Relaxed structures: I41/amd Sn(110) on Fm-3m Ac(100)

5 cells of Sn(110) on 4 of Ac(100), with [1-10] along [011]; the film is strained by +0.5% and −3.1% in the plane and +1.3% along its normal. The learned potential PET-MAD placed the film on the substrate, for up to three pairs of terminations. DFT then relaxed up to 6 Å on each side of the interface, with the rest of the substrate held and the rest of the film rigid, and the same atoms of each slab alone.

The interface (Ac20Sn30), relaxed in r2SCAN+rVV10:
50
Lattice="-8.0005 0 0 -4.0002 -8.0005 0 0 0 38.4" pbc="T T F"
Ac -8.003 -7.993 7.554
Ac -4.003 -7.993 7.554
Ac -8.003 -3.993 7.554
Ac -4.003 -3.993 7.554
Ac -10 -5.995 10.16
Ac -6 -5.995 10.16
Ac -6 -1.994 10.16
Ac -1.999 -1.994 10.16
Ac -8.001 -4 12.844
Ac -4 -4 12.844
Ac -4 0 12.844
Ac 0 0 12.844
Ac -10.027 -5.944 15.577
Ac -6.017 -5.943 15.568
Ac -5.972 -2.062 15.579
Ac -1.943 -2.084 15.605
Ac -8.058 -7.984 18.17
Ac -0.031 -0.024 18.238
Ac -3.967 -3.962 18.542
Ac -7.832 -4.018 18.961
Sn -10.053 -5.995 20.622
Sn -2.117 -2.014 20.58
Sn -6.104 -6.935 20.738
Sn -5.883 -1.139 20.759
Sn -5.602 -4.075 21.543
Sn -8.221 -4.689 22.723
Sn -8.031 -1.536 22.749
Sn -8.077 -7.764 22.815
Sn -3.998 -6.446 22.811
Sn -3.597 -2.732 23.129
Sn -6.015 -5.519 25.017
Sn -6.054 -2.397 25.013
Sn -2.013 -0.641 25.048
Sn -9.993 -7.285 25.091
Sn -9.942 -4.159 25.119
Sn -4.036 -7.9 27.114
Sn -8.036 -6.3 27.114
Sn -4.036 -4.7 27.114
Sn -8.036 -3.1 27.114
Sn -4.036 -1.5 27.114
Sn -6.035 -7.112 29.255
Sn -10.035 -5.512 29.255
Sn -6.035 -3.912 29.255
Sn -2.034 -2.312 29.255
Sn -6.035 -0.712 29.255
Sn -8.036 -7.907 31.288
Sn -4.036 -6.307 31.288
Sn -8.036 -4.707 31.288
Sn -4.036 -3.107 31.288
Sn -8.036 -1.507 31.288

The strained slab of I41/amd Sn(110) alone (Sn30), relaxed in r2SCAN+rVV10:
30
Lattice="-8.0005 0 0 -4.0002 -8.0005 0 0 0 24" pbc="T T F"
Sn -5.758 -7.439 6.792
Sn -9.758 -5.838 6.792
Sn -5.76 -4.237 6.792
Sn -1.758 -2.638 6.793
Sn -5.759 -1.038 6.792
Sn -3.973 -5.986 8.749
Sn -7.973 -7.586 8.75
Sn -7.973 -4.385 8.752
Sn -3.974 -2.786 8.75
Sn -7.973 -1.185 8.751
Sn -10.007 -7.299 10.985
Sn -6.007 -5.699 10.985
Sn -10.007 -4.099 10.986
Sn -6.007 -2.499 10.986
Sn -2.006 -0.899 10.986
Sn -4.162 -7.644 13.012
Sn -8.162 -6.044 13.012
Sn -4.162 -4.444 13.012
Sn -8.162 -2.844 13.012
Sn -4.162 -1.244 13.012
Sn -6.161 -6.856 15.153
Sn -10.161 -5.256 15.153
Sn -6.161 -3.656 15.153
Sn -2.16 -2.056 15.153
Sn -6.161 -0.456 15.153
Sn -8.162 -7.651 17.186
Sn -4.162 -6.051 17.186
Sn -8.162 -4.451 17.186
Sn -4.162 -2.851 17.186
Sn -8.162 -1.251 17.186
